Relaxed structures from a DFT study of interstitial F at the C core of the basal 90° Shockley partial in SiC (P63mc)

They can include metastable forms and reference structures, such as a clean host or a free molecule. Learned potentials proposed many of the starting structures, and made any amorphous part.

The defect in the dipole's cell (C448FSi448, charge +1), relaxed in r2SCAN:
897
Lattice="19.5304 -20.1947 -1.4829 17.7455 20.1947 1.5496 0 0 12.3107" pbc="T T T"
C 7.009 -2.954 -0.078
Si 5.313 -2.265 -0.094
C 19.097 -17.975 -0.034
Si 20.893 -17.35 -0.033
C 20.984 -15.457 -0.008
C 15.688 -15.425 -0.015
Si 17.461 -14.802 -0.008
Si 22.776 -14.832 0.002
C 17.499 -12.909 0.014
C 22.816 -12.928 0.026
Si 15.736 -12.276 0.014
Si 21.042 -12.29 0.023
Si 26.391 -12.316 0.048
C 10.429 -10.41 0.023
C 15.736 -10.396 0.032
C 21.053 -10.395 0.041
Si 13.964 -9.778 0.032
Si 19.273 -9.762 0.041
C 8.646 -7.943 0.007
C 13.942 -7.898 0.05
Si 10.421 -7.354 0.036
C 31.805 -5.318 0.027
Si 6.931 -4.843 -0.031
Si 28.174 -4.576 0.036
C 33.722 -2.813 -0.009
C 28.164 -2.602 0.001
Si 31.955 -2.15 -0.024
C 26.399 -10.4 0.053
Si 24.619 -9.75 0.051
C 19.251 -7.866 0.06
C 24.614 -7.834 0.065
C 29.969 -7.825 0.052
Si 15.698 -7.26 0.059
Si 21.023 -7.233 0.066
Si 26.397 -7.179 0.067
C 10.414 -5.502 0.059
C 15.648 -5.375 0.083
C 20.969 -5.341 0.087
C 26.38 -5.258 0.081
Si 12.149 -4.826 0.08
Si 17.397 -4.729 0.089
Si 22.738 -4.695 0.095
C 12.107 -2.943 0.125
C 17.285 -2.836 0.113
C 22.622 -2.801 0.125
Si 10.354 -2.424 0.14
Si 15.495 -2.221 0.119
Si 20.797 -2.188 0.119
Si 26.223 -2.076 0.132
C 15.278 -0.334 0.145
C 20.581 -0.304 0.138
Si 18.779 0.323 0.127
Si 13.47 0.285 0.177
Si 24.048 0.369 0.196
C 25.841 -0.22 0.301
C 9.99 -0.589 0.417
C 8.503 -0.526 1.034
C 29.614 -0.195 1.302
Si 4.576 0.293 1.315
C 4.383 -2.919 1.429
Si 7.908 -2.357 1.433
Si 2.66 -2.239 1.438
C 2.811 -0.337 1.382
Si 31.402 0.387 1.424
C 4.936 2.157 1.45
Si 6.809 2.748 1.45
Si 18.238 -17.335 1.507
C 23.66 -15.481 1.537
C 18.327 -15.444 1.528
Si 14.832 -14.776 1.528
Si 20.108 -14.815 1.534
C 14.857 -12.893 1.549
Si 7.763 -7.343 1.539
C 7.774 -5.478 1.523
C 30.99 -2.759 1.529
Si 34.651 -2.188 1.524
Si 29.201 -2.051 1.5
C 34.861 -0.294 1.487
Si 36.657 0.329 1.497
C 31.583 2.275 1.497
Si 33.355 2.882 1.511
Si 28.165 3.023 1.525
C 6.83 4.659 1.504
C 28.179 4.872 1.54
Si 29.948 5.453 1.538
C 12.208 9.783 1.549
Si 10.43 10.441 1.544
C 15.793 12.308 1.53
C 21.097 12.282 1.534
Si 17.576 12.926 1.527
Si 22.87 12.882 1.533
Si 12.237 12.975 1.528
C 17.629 14.818 1.504
C 22.906 14.76 1.508
Si 19.414 15.439 1.496
Si 14.088 15.483 1.502
C 19.522 17.335 1.459
Si 17.781 17.989 1.463
C 25.492 -12.953 1.579
C 20.151 -12.917 1.557
Si 13.091 -12.27 1.55
Si 18.383 -12.284 1.556
Si 23.714 -12.299 1.57
C 13.088 -10.402 1.567
C 18.389 -10.396 1.575
C 23.726 -10.395 1.585
Si 11.314 -9.803 1.565
Si 16.614 -9.765 1.576
Si 21.943 -9.758 1.584
Si 27.291 -9.747 1.595
C 11.302 -7.939 1.576
C 16.589 -7.875 1.595
C 21.928 -7.854 1.602
C 27.294 -7.821 1.602
Si 13.056 -7.298 1.592
Si 18.354 -7.244 1.602
Si 23.706 -7.212 1.607
Si 29.076 -7.17 1.59
C 13.023 -5.422 1.618
C 18.297 -5.356 1.624
C 23.664 -5.313 1.628
C 29.087 -5.237 1.577
Si 9.542 -4.914 1.597
Si 14.76 -4.754 1.627
Si 20.056 -4.716 1.631
Si 30.917 -4.66 1.563
Si 25.443 -4.647 1.631
C 10.556 2.1 1.638
C 15.95 2.204 1.647
C 21.253 2.229 1.646
C 26.43 2.391 1.638
Si 12.346 2.788 1.638
Si 17.713 2.839 1.639
Si 22.991 2.877 1.645
C 12.257 4.684 1.602
C 17.623 4.727 1.61
C 22.925 4.762 1.61
Si 8.639 5.295 1.561
Si 14.039 5.34 1.6
Si 19.387 5.366 1.607
Si 24.666 5.433 1.596
C 8.64 7.221 1.555
C 14 7.245 1.577
C 19.343 7.258 1.583
C 24.645 7.304 1.577
C 29.954 7.323 1.558
Si 12.213 7.874 1.567
Si 17.563 7.879 1.578
Si 22.871 7.895 1.579
Si 28.18 7.925 1.562
C 17.55 9.77 1.556
C 22.857 9.768 1.563
Si 15.775 10.407 1.55
Si 21.088 10.394 1.556
Si 26.397 10.385 1.566
C 9.559 -3.08 1.653
C 14.665 -2.86 1.659
C 19.938 -2.822 1.655
C 25.35 -2.747 1.668
Si 12.89 -2.265 1.671
Si 18.133 -2.203 1.654
Si 23.488 -2.158 1.669
C 17.93 -0.317 1.669
C 23.221 -0.279 1.721
Si 16.123 0.311 1.68
Si 21.423 0.338 1.681
C 12.64 -0.373 1.751
Si 10.835 0.211 1.816
Si 26.622 0.546 1.883
F 6.53 -0.043 2.372
Si 8.176 0.322 2.723
Si 28.827 0.55 2.806
C 5.113 -0.485 2.929
C 19.097 -17.974 3.045
Si 20.894 -17.349 3.047
Si 6.92 -4.834 3.038
C 6.971 -2.916 2.978
Si 5.213 -2.376 2.988
C 32.226 -0.263 2.977
Si 2.02 0.313 2.961
Si 34.021 0.348 3.022
C 2.235 2.201 2.986
C 7.836 2.158 2.974
C 34.2 2.238 3.048
C 29.007 2.397 3.042
Si 4.051 2.819 2.984
Si 30.764 2.945 3.044
Si 5.936 5.325 3.038
C 14.965 14.839 3.045
C 20.267 14.792 3.042
Si 22.041 15.392 3.028
Si 16.764 15.46 3.04
C 16.877 17.358 3.013
C 20.984 -15.457 3.069
C 15.688 -15.424 3.063
Si 17.461 -14.802 3.069
Si 22.776 -14.831 3.077
C 17.499 -12.909 3.091
C 22.816 -12.927 3.102
Si 15.736 -12.276 3.091
Si 21.042 -12.289 3.1
Si 26.392 -12.314 3.124
C 10.428 -10.41 3.1
C 15.736 -10.396 3.11
C 21.053 -10.395 3.118
C 26.4 -10.399 3.13
Si 13.964 -9.778 3.11
Si 19.273 -9.762 3.118
Si 24.619 -9.75 3.128
C 8.646 -7.942 3.082
C 13.942 -7.898 3.128
C 19.251 -7.866 3.138
C 24.614 -7.834 3.143
C 29.969 -7.825 3.13
Si 10.42 -7.351 3.113
Si 15.699 -7.259 3.137
Si 21.023 -7.233 3.144
Si 26.397 -7.179 3.145
C 10.411 -5.498 3.136
C 31.805 -5.318 3.105
Si 28.175 -4.576 3.114
C 33.723 -2.813 3.07
C 28.164 -2.602 3.079
Si 31.956 -2.15 3.055
Si 9.633 2.781 3.141
C 9.571 4.674 3.117
C 14.947 4.715 3.148
C 25.547 4.835 3.136
C 30.811 4.819 3.072
Si 11.353 5.328 3.132
Si 16.721 5.356 3.144
Si 22.035 5.382 3.145
Si 27.302 5.469 3.09
C 11.325 7.238 3.11
C 16.677 7.253 3.12
C 21.999 7.269 3.122
C 27.296 7.331 3.099
Si 9.538 7.87 3.095
Si 14.891 7.876 3.114
Si 20.223 7.883 3.119
Si 25.521 7.916 3.112
C 9.538 9.79 3.083
C 14.882 9.774 3.093
C 20.207 9.767 3.098
C 25.512 9.778 3.106
Si 13.105 10.419 3.087
Si 18.435 10.399 3.092
Si 23.738 10.387 3.099
C 13.122 12.329 3.07
C 18.449 12.293 3.07
C 23.738 12.263 3.079
Si 14.913 12.943 3.065
Si 20.223 12.906 3.068
C 15.647 -5.374 3.162
C 20.969 -5.341 3.165
C 26.381 -5.258 3.159
Si 12.141 -4.815 3.157
Si 17.397 -4.729 3.168
Si 22.738 -4.695 3.173
C 12.085 -2.92 3.2
C 17.284 -2.835 3.192
C 22.622 -2.801 3.203
Si 10.322 -2.401 3.208
Si 15.493 -2.219 3.201
Si 20.797 -2.188 3.197
Si 26.223 -2.076 3.21
C 15.272 -0.332 3.231
C 20.581 -0.304 3.216
Si 18.779 0.323 3.206
C 13.264 2.178 3.198
C 18.613 2.215 3.182
C 23.869 2.261 3.19
Si 15.039 2.824 3.183
Si 20.364 2.852 3.179
Si 25.571 2.972 3.175
C 20.281 4.738 3.151
Si 13.459 0.288 3.279
Si 24.049 0.37 3.273
C 25.841 -0.22 3.379
C 9.944 -0.525 3.482
C 8.225 -0.557 4.272
C 29.614 -0.195 4.38
Si 7.864 -2.389 4.524
Si 2.671 -2.239 4.543
C 2.869 -0.337 4.505
Si 4.656 0.314 4.545
Si 31.402 0.387 4.502
C 4.956 2.175 4.509
Si 6.824 2.756 4.518
C 19.528 17.337 4.55
Si 17.783 17.987 4.549
C 17.971 19.884 4.524
Si 18.238 -17.333 4.585
C 23.662 -15.475 4.612
C 18.327 -15.443 4.605
Si 14.831 -14.775 4.605
Si 20.109 -14.814 4.611
C 14.857 -12.892 4.627
C 20.152 -12.916 4.634
Si 13.091 -12.269 4.628
Si 18.383 -12.284 4.634
Si 23.714 -12.299 4.646
C 13.087 -10.402 4.644
Si 11.313 -9.802 4.642
Si 7.763 -7.34 4.612
C 7.772 -5.472 4.591
Si 30.917 -4.66 4.641
C 4.389 -2.922 4.559
C 30.99 -2.76 4.607
Si 34.652 -2.188 4.604
Si 29.201 -2.051 4.578
C 34.862 -0.294 4.568
Si 36.659 0.33 4.582
C 31.583 2.276 4.575
Si 33.355 2.882 4.589
Si 28.165 3.023 4.602
C 6.837 4.665 4.569
C 28.179 4.872 4.618
Si 8.642 5.299 4.64
Si 29.948 5.453 4.616
C 8.641 7.223 4.634
C 29.954 7.324 4.636
Si 12.213 7.874 4.649
Si 28.18 7.925 4.639
C 12.208 9.783 4.63
C 17.549 9.769 4.635
C 22.857 9.769 4.64
Si 10.43 10.441 4.622
Si 15.775 10.406 4.629
Si 21.088 10.394 4.634
Si 26.397 10.386 4.643
C 15.793 12.308 4.608
C 21.095 12.282 4.612
Si 17.575 12.925 4.605
Si 22.867 12.884 4.613
Si 12.237 12.975 4.607
C 17.63 14.818 4.584
C 22.895 14.768 4.589
Si 19.416 15.437 4.579
Si 14.088 15.483 4.581
C 25.492 -12.951 4.655
C 18.389 -10.396 4.653
C 23.726 -10.394 4.662
Si 16.614 -9.765 4.653
Si 21.943 -9.758 4.662
Si 27.291 -9.748 4.673
C 11.301 -7.938 4.652
C 16.589 -7.875 4.673
C 21.928 -7.854 4.68
C 27.294 -7.821 4.68
Si 13.055 -7.295 4.667
Si 18.354 -7.244 4.68
Si 23.706 -7.212 4.685
Si 29.076 -7.171 4.668
C 13.018 -5.418 4.693
C 18.297 -5.356 4.702
C 23.665 -5.313 4.705
C 29.087 -5.237 4.655
Si 9.54 -4.904 4.672
Si 14.755 -4.751 4.704
Si 20.056 -4.715 4.709
Si 25.444 -4.647 4.709
C 9.548 -3.06 4.724
C 14.653 -2.856 4.735
C 19.938 -2.822 4.733
C 25.35 -2.747 4.746
Si 18.133 -2.202 4.733
Si 23.488 -2.158 4.746
C 17.929 -0.316 4.747
C 10.537 2.112 4.729
C 15.95 2.204 4.727
C 21.254 2.229 4.723
C 26.43 2.391 4.715
Si 12.333 2.784 4.729
Si 17.713 2.839 4.717
Si 22.991 2.877 4.723
C 12.254 4.683 4.682
C 17.623 4.727 4.689
C 22.925 4.762 4.688
Si 14.037 5.339 4.682
Si 19.387 5.366 4.685
Si 24.666 5.433 4.673
C 13.999 7.244 4.657
C 19.343 7.258 4.661
C 24.645 7.304 4.655
Si 17.563 7.879 4.656
Si 22.871 7.895 4.657
Si 12.872 -2.255 4.755
C 12.579 -0.37 4.835
C 23.222 -0.279 4.798
Si 16.122 0.311 4.76
Si 21.424 0.338 4.759
Si 10.717 0.216 4.97
Si 26.622 0.546 4.96
Si 7.46 0.223 5.873
Si 28.827 0.55 5.883
C 5.593 -0.37 5.979
C 19.099 -17.972 6.121
Si 20.897 -17.347 6.124
C 20.985 -15.455 6.146
C 15.688 -15.423 6.14
Si 17.46 -14.801 6.147
Si 6.925 -4.854 6.125
C 6.997 -2.976 6.075
C 33.723 -2.813 6.148
Si 5.311 -2.27 6.065
Si 31.955 -2.15 6.132
C 32.226 -0.263 6.055
Si 2.033 0.317 6.057
Si 34.021 0.349 6.101
C 7.693 2.105 6.061
C 2.242 2.206 6.061
C 34.2 2.239 6.126
C 29.006 2.397 6.119
Si 4.061 2.83 6.065
Si 30.764 2.946 6.121
C 30.811 4.819 6.149
Si 5.938 5.328 6.112
C 13.122 12.329 6.148
C 18.449 12.293 6.148
Si 14.913 12.943 6.144
Si 20.223 12.905 6.147
C 14.965 14.839 6.123
C 20.269 14.792 6.126
Si 22.044 15.388 6.135
Si 16.764 15.46 6.12
C 16.878 17.358 6.095
Si 22.777 -14.829 6.156
C 17.499 -12.908 6.169
C 22.817 -12.926 6.18
Si 15.736 -12.275 6.169
Si 21.042 -12.289 6.177
Si 26.391 -12.316 6.203
C 10.428 -10.409 6.177
C 15.736 -10.395 6.187
C 21.053 -10.394 6.196
C 26.399 -10.4 6.208
Si 13.963 -9.777 6.187
Si 19.273 -9.762 6.196
Si 24.619 -9.75 6.206
C 8.645 -7.941 6.157
C 13.941 -7.897 6.204
C 19.251 -7.866 6.215
C 24.614 -7.834 6.221
C 29.969 -7.826 6.208
Si 10.418 -7.35 6.189
Si 15.698 -7.258 6.214
Si 21.023 -7.233 6.221
Si 26.397 -7.179 6.222
C 10.407 -5.496 6.21
C 15.645 -5.374 6.238
C 20.969 -5.341 6.243
C 26.38 -5.258 6.236
C 31.805 -5.318 6.183
Si 12.138 -4.814 6.236
Si 17.395 -4.728 6.244
Si 28.174 -4.576 6.192
C 28.164 -2.603 6.156
Si 9.56 2.702 6.223
C 9.537 4.63 6.197
C 14.946 4.712 6.227
C 20.281 4.738 6.228
C 25.547 4.835 6.213
Si 11.332 5.304 6.211
Si 16.719 5.355 6.223
Si 22.036 5.382 6.223
Si 27.302 5.469 6.168
C 11.316 7.224 6.188
C 16.676 7.252 6.199
C 21.999 7.269 6.199
C 27.296 7.331 6.177
Si 9.535 7.87 6.174
Si 14.89 7.875 6.193
Si 20.223 7.882 6.196
Si 25.521 7.916 6.189
C 9.538 9.789 6.162
C 14.882 9.773 6.172
C 20.207 9.766 6.176
C 25.511 9.778 6.182
Si 13.105 10.419 6.166
Si 18.435 10.399 6.17
Si 23.738 10.387 6.176
C 23.738 12.264 6.157
Si 22.738 -4.695 6.251
C 12.079 -2.927 6.28
C 17.28 -2.835 6.268
C 22.622 -2.801 6.28
Si 10.317 -2.396 6.306
Si 15.487 -2.218 6.277
Si 20.798 -2.188 6.274
Si 26.223 -2.076 6.288
C 15.262 -0.332 6.304
C 20.582 -0.304 6.294
Si 18.78 0.323 6.283
C 13.26 2.175 6.277
C 18.613 2.215 6.26
C 23.869 2.261 6.268
Si 15.035 2.822 6.262
Si 20.364 2.852 6.257
Si 25.571 2.972 6.252
Si 13.438 0.282 6.351
Si 24.049 0.37 6.351
C 25.842 -0.22 6.457
C 9.896 -0.561 6.602
C 8.303 -0.555 7.273
C 29.612 -0.194 7.457
C 4.423 -2.882 7.613
Si 7.884 -2.389 7.601
Si 2.695 -2.223 7.613
C 2.915 -0.325 7.574
C 34.864 -0.293 7.645
Si 4.74 0.29 7.552
Si 31.4 0.387 7.579
C 4.938 2.179 7.596
Si 6.779 2.773 7.606
C 19.529 17.338 7.636
Si 17.786 17.989 7.631
C 17.98 19.886 7.606
Si 18.238 -17.331 7.661
C 23.659 -15.476 7.692
C 18.327 -15.441 7.682
Si 14.831 -14.775 7.683
Si 20.109 -14.813 7.688
C 14.857 -12.892 7.704
C 20.152 -12.915 7.711
C 25.49 -12.949 7.735
Si 13.091 -12.269 7.705
Si 18.383 -12.284 7.711
Si 23.713 -12.297 7.725
C 13.087 -10.402 7.721
C 18.389 -10.395 7.73
C 23.726 -10.393 7.74
Si 11.313 -9.802 7.719
Si 16.614 -9.765 7.73
Si 21.942 -9.757 7.739
C 11.3 -7.938 7.728
C 16.589 -7.875 7.75
Si 7.764 -7.349 7.693
Si 13.054 -7.296 7.744
Si 29.075 -7.171 7.745
C 7.775 -5.49 7.676
C 29.087 -5.237 7.732
Si 30.916 -4.66 7.718
C 30.989 -2.76 7.684
Si 34.652 -2.187 7.682
Si 29.2 -2.051 7.655
Si 36.663 0.332 7.66
C 31.582 2.276 7.652
Si 33.355 2.883 7.666
Si 28.165 3.023 7.68
C 6.825 4.675 7.654
C 28.179 4.872 7.696
Si 8.633 5.29 7.719
Si 29.948 5.453 7.693
C 8.64 7.219 7.711
C 13.996 7.241 7.734
C 19.343 7.258 7.739
C 24.645 7.304 7.732
C 29.954 7.324 7.713
Si 12.209 7.867 7.726
Si 17.562 7.879 7.734
Si 22.872 7.895 7.734
Si 28.18 7.925 7.717
C 12.207 9.779 7.707
C 17.55 9.769 7.713
C 22.857 9.768 7.717
Si 10.429 10.44 7.7
Si 15.775 10.406 7.707
Si 21.088 10.393 7.712
Si 26.397 10.386 7.719
C 15.794 12.308 7.686
C 21.096 12.28 7.69
Si 17.577 12.926 7.684
Si 22.868 12.878 7.694
Si 12.237 12.975 7.684
C 17.631 14.819 7.663
C 22.902 14.754 7.674
Si 19.417 15.44 7.662
Si 14.088 15.483 7.659
Si 27.291 -9.749 7.751
C 21.928 -7.854 7.757
C 27.293 -7.821 7.758
Si 18.353 -7.244 7.757
Si 23.706 -7.212 7.763
C 13.018 -5.42 7.77
C 18.297 -5.356 7.779
C 23.665 -5.313 7.783
Si 9.54 -4.913 7.753
Si 14.754 -4.752 7.781
Si 20.056 -4.715 7.786
Si 25.443 -4.647 7.786
C 9.553 -3.081 7.814
C 14.653 -2.858 7.812
C 19.938 -2.822 7.809
C 25.35 -2.747 7.824
Si 12.871 -2.258 7.831
Si 18.132 -2.202 7.808
Si 23.488 -2.158 7.824
C 17.928 -0.316 7.822
Si 16.119 0.31 7.833
Si 21.424 0.338 7.836
C 10.52 2.089 7.804
C 15.949 2.203 7.803
C 21.254 2.229 7.801
C 26.43 2.391 7.793
Si 12.317 2.774 7.802
Si 17.712 2.838 7.794
Si 22.991 2.877 7.8
C 12.245 4.675 7.759
C 17.622 4.727 7.766
C 22.925 4.762 7.765
Si 14.03 5.335 7.758
Si 19.386 5.365 7.762
Si 24.667 5.433 7.751
C 12.583 -0.374 7.913
C 23.222 -0.279 7.876
Si 10.713 0.191 8.044
Si 26.621 0.546 8.039
Si 7.491 0.21 8.918
Si 28.827 0.55 8.962
Si 5.323 -2.26 9.139
C 5.613 -0.365 9.052
C 32.223 -0.263 9.131
Si 2.056 0.317 9.119
C 7.689 2.106 9.131
C 2.237 2.208 9.141
Si 4.052 2.823 9.142
C 19.096 -17.972 9.197
Si 20.893 -17.345 9.198
C 20.983 -15.454 9.224
C 15.688 -15.424 9.218
Si 17.461 -14.802 9.225
Si 22.776 -14.83 9.234
C 17.499 -12.909 9.246
Si 15.736 -12.276 9.247
C 8.647 -7.945 9.238
Si 6.929 -4.852 9.201
C 7.006 -2.977 9.152
C 33.72 -2.813 9.224
C 28.164 -2.602 9.234
Si 31.954 -2.15 9.209
Si 34.017 0.35 9.175
C 34.2 2.24 9.202
C 29.007 2.397 9.197
Si 30.764 2.945 9.199
C 30.811 4.819 9.227
Si 5.932 5.332 9.194
Si 27.302 5.469 9.245
C 9.537 9.787 9.239
C 14.882 9.772 9.249
Si 13.104 10.417 9.243
Si 18.437 10.401 9.248
C 13.122 12.328 9.226
C 18.453 12.297 9.226
C 23.738 12.258 9.236
Si 14.914 12.943 9.221
Si 20.229 12.912 9.225
C 14.965 14.839 9.201
C 20.28 14.802 9.202
Si 22.059 15.413 9.202
Si 16.764 15.46 9.198
C 16.878 17.359 9.173
C 22.816 -12.927 9.259
Si 21.042 -12.289 9.256
Si 26.391 -12.317 9.282
C 10.429 -10.411 9.255
C 15.736 -10.396 9.265
C 21.053 -10.395 9.274
C 26.399 -10.401 9.287
Si 13.963 -9.778 9.264
Si 19.273 -9.762 9.274
Si 24.619 -9.751 9.284
C 13.941 -7.899 9.281
C 19.251 -7.866 9.293
C 24.614 -7.834 9.299
C 29.969 -7.826 9.285
Si 10.42 -7.354 9.268
Si 15.698 -7.259 9.291
Si 21.023 -7.233 9.299
Si 26.397 -7.179 9.3
C 10.411 -5.503 9.29
C 15.646 -5.375 9.314
C 20.969 -5.341 9.32
C 26.38 -5.258 9.314
C 31.804 -5.318 9.26
Si 12.141 -4.819 9.313
Si 17.396 -4.729 9.321
Si 22.738 -4.695 9.328
Si 28.174 -4.576 9.269
C 17.283 -2.836 9.345
C 13.258 2.172 9.35
C 18.614 2.215 9.336
C 23.869 2.26 9.346
Si 9.555 2.696 9.295
Si 15.033 2.821 9.336
Si 20.365 2.852 9.334
Si 25.571 2.972 9.33
C 9.534 4.626 9.275
C 14.944 4.711 9.303
C 20.282 4.738 9.306
C 25.547 4.835 9.291
Si 11.329 5.3 9.288
Si 16.718 5.354 9.299
Si 22.036 5.382 9.3
C 11.314 7.221 9.266
C 16.675 7.252 9.276
C 21.999 7.269 9.277
C 27.296 7.33 9.254
Si 9.534 7.867 9.251
Si 14.889 7.874 9.27
Si 20.223 7.882 9.274
Si 25.522 7.915 9.267
C 20.207 9.766 9.254
C 25.512 9.778 9.26
Si 23.738 10.384 9.255
C 12.086 -2.932 9.36
C 22.622 -2.801 9.358
Si 10.324 -2.406 9.383
Si 15.491 -2.219 9.352
Si 20.797 -2.188 9.351
Si 26.223 -2.076 9.365
C 15.268 -0.333 9.379
C 20.582 -0.305 9.37
Si 13.448 0.28 9.42
Si 18.78 0.323 9.359
Si 24.049 0.37 9.429
C 25.841 -0.22 9.535
C 9.906 -0.57 9.681
C 8.313 -0.554 10.342
C 29.613 -0.194 10.535
C 2.914 -0.325 10.649
Si 4.748 0.284 10.616
Si 18.238 -17.334 10.739
C 4.424 -2.881 10.686
Si 7.891 -2.386 10.674
Si 2.695 -2.223 10.685
Si 29.201 -2.051 10.733
C 34.857 -0.293 10.716
Si 36.652 0.332 10.724
Si 31.401 0.387 10.657
C 4.938 2.175 10.674
C 31.582 2.276 10.73
Si 6.778 2.769 10.676
Si 33.355 2.883 10.743
C 6.824 4.673 10.731
C 17.634 14.821 10.739
C 22.904 14.762 10.746
Si 19.422 15.445 10.735
Si 14.087 15.483 10.735
C 19.539 17.343 10.705
Si 17.793 17.991 10.704
C 17.991 19.888 10.677
C 23.66 -15.48 10.772
C 18.327 -15.443 10.761
Si 14.832 -14.776 10.761
Si 20.108 -14.814 10.767
C 25.491 -12.953 10.814
C 14.857 -12.893 10.782
C 20.152 -12.917 10.79
Si 13.092 -12.27 10.783
Si 18.383 -12.284 10.789
Si 23.714 -12.3 10.804
C 13.088 -10.403 10.8
C 18.389 -10.396 10.808
C 23.726 -10.395 10.818
Si 11.313 -9.804 10.797
Si 16.614 -9.765 10.808
Si 21.943 -9.758 10.817
Si 27.291 -9.748 10.829
C 11.302 -7.941 10.808
C 16.589 -7.875 10.827
C 21.928 -7.854 10.835
C 27.293 -7.821 10.835
Si 7.764 -7.347 10.772
Si 13.056 -7.299 10.822
Si 18.353 -7.244 10.834
Si 23.706 -7.212 10.841
Si 29.076 -7.171 10.823
C 7.776 -5.486 10.756
C 13.022 -5.425 10.847
C 29.087 -5.237 10.81
Si 9.542 -4.916 10.831
Si 30.916 -4.66 10.796
C 30.989 -2.76 10.762
Si 34.65 -2.187 10.755
Si 28.165 3.023 10.758
C 12.247 4.675 10.836
C 17.623 4.727 10.843
C 22.925 4.762 10.843
C 28.179 4.871 10.773
Si 8.632 5.289 10.794
Si 14.032 5.335 10.835
Si 19.387 5.365 10.839
Si 24.667 5.433 10.829
Si 29.948 5.453 10.771
C 8.639 7.218 10.789
C 13.996 7.241 10.811
C 19.343 7.258 10.816
C 24.646 7.304 10.81
C 29.954 7.323 10.791
Si 12.209 7.867 10.802
Si 17.563 7.879 10.811
Si 22.871 7.894 10.812
Si 28.181 7.925 10.795
C 12.207 9.779 10.784
C 17.55 9.77 10.79
C 22.857 9.767 10.796
Si 10.429 10.439 10.777
Si 15.776 10.407 10.784
Si 21.089 10.394 10.789
Si 26.398 10.384 10.798
C 15.795 12.308 10.763
C 21.097 12.281 10.767
Si 17.578 12.928 10.761
Si 22.868 12.883 10.769
Si 12.236 12.975 10.761
C 18.297 -5.357 10.856
C 23.664 -5.313 10.861
Si 14.758 -4.754 10.858
Si 20.056 -4.716 10.863
Si 25.443 -4.647 10.864
C 9.559 -3.084 10.895
C 14.662 -2.86 10.888
C 19.938 -2.823 10.887
C 25.35 -2.747 10.901
Si 12.884 -2.263 10.905
Si 18.133 -2.203 10.885
Si 23.488 -2.158 10.902
C 17.931 -0.317 10.899
Si 16.125 0.31 10.907
Si 21.423 0.338 10.914
C 10.527 2.084 10.877
C 15.952 2.203 10.878
C 21.254 2.229 10.878
C 26.43 2.391 10.871
Si 12.322 2.776 10.875
Si 17.713 2.838 10.87
Si 22.991 2.877 10.878
C 12.606 -0.377 10.984
C 23.221 -0.279 10.954
Si 10.751 0.183 11.101
Si 26.621 0.546 11.116
Si 7.509 0.221 11.992
Si 28.827 0.55 12.04
C 5.596 -0.37 12.152
C 32.225 -0.263 12.209
Si 2.005 0.318 12.166
C 7.695 2.107 12.204
C 2.232 2.206 12.215
Si 4.053 2.823 12.217
C 16.874 17.358 12.243
Si 34.02 0.348 12.253
C 34.2 2.238 12.28
C 29.007 2.397 12.275
Si 30.764 2.945 12.277
C 30.812 4.819 12.305
Si 5.935 5.325 12.274
Si 27.302 5.469 12.323
C 11.316 7.224 12.344
C 27.296 7.33 12.332
Si 9.535 7.868 12.327
Si 14.891 7.876 12.346
Si 25.522 7.915 12.345
C 9.537 9.788 12.317
C 14.883 9.773 12.325
C 20.207 9.767 12.331
C 25.512 9.777 12.339
Si 13.105 10.419 12.319
Si 18.437 10.401 12.325
Si 23.738 10.385 12.331
C 13.122 12.329 12.302
C 18.453 12.297 12.303
C 23.739 12.259 12.312
Si 14.913 12.943 12.298
Si 20.229 12.912 12.301
C 14.964 14.839 12.277
C 20.281 14.802 12.278
Si 22.06 15.415 12.275
Si 16.763 15.46 12.272
C 13.269 2.175 12.422
C 18.613 2.215 12.414
C 23.869 2.261 12.423
Si 9.567 2.702 12.364
Si 15.041 2.824 12.411
Si 20.364 2.851 12.412
Si 25.571 2.972 12.408
C 9.539 4.628 12.352
C 14.948 4.714 12.379
C 20.281 4.738 12.383
C 25.547 4.834 12.369
Si 11.334 5.304 12.365
Si 16.721 5.356 12.376
Si 22.035 5.382 12.378
C 16.677 7.253 12.353
C 21.999 7.268 12.355
Si 20.223 7.882 12.351
C 17.96 19.886 13.74
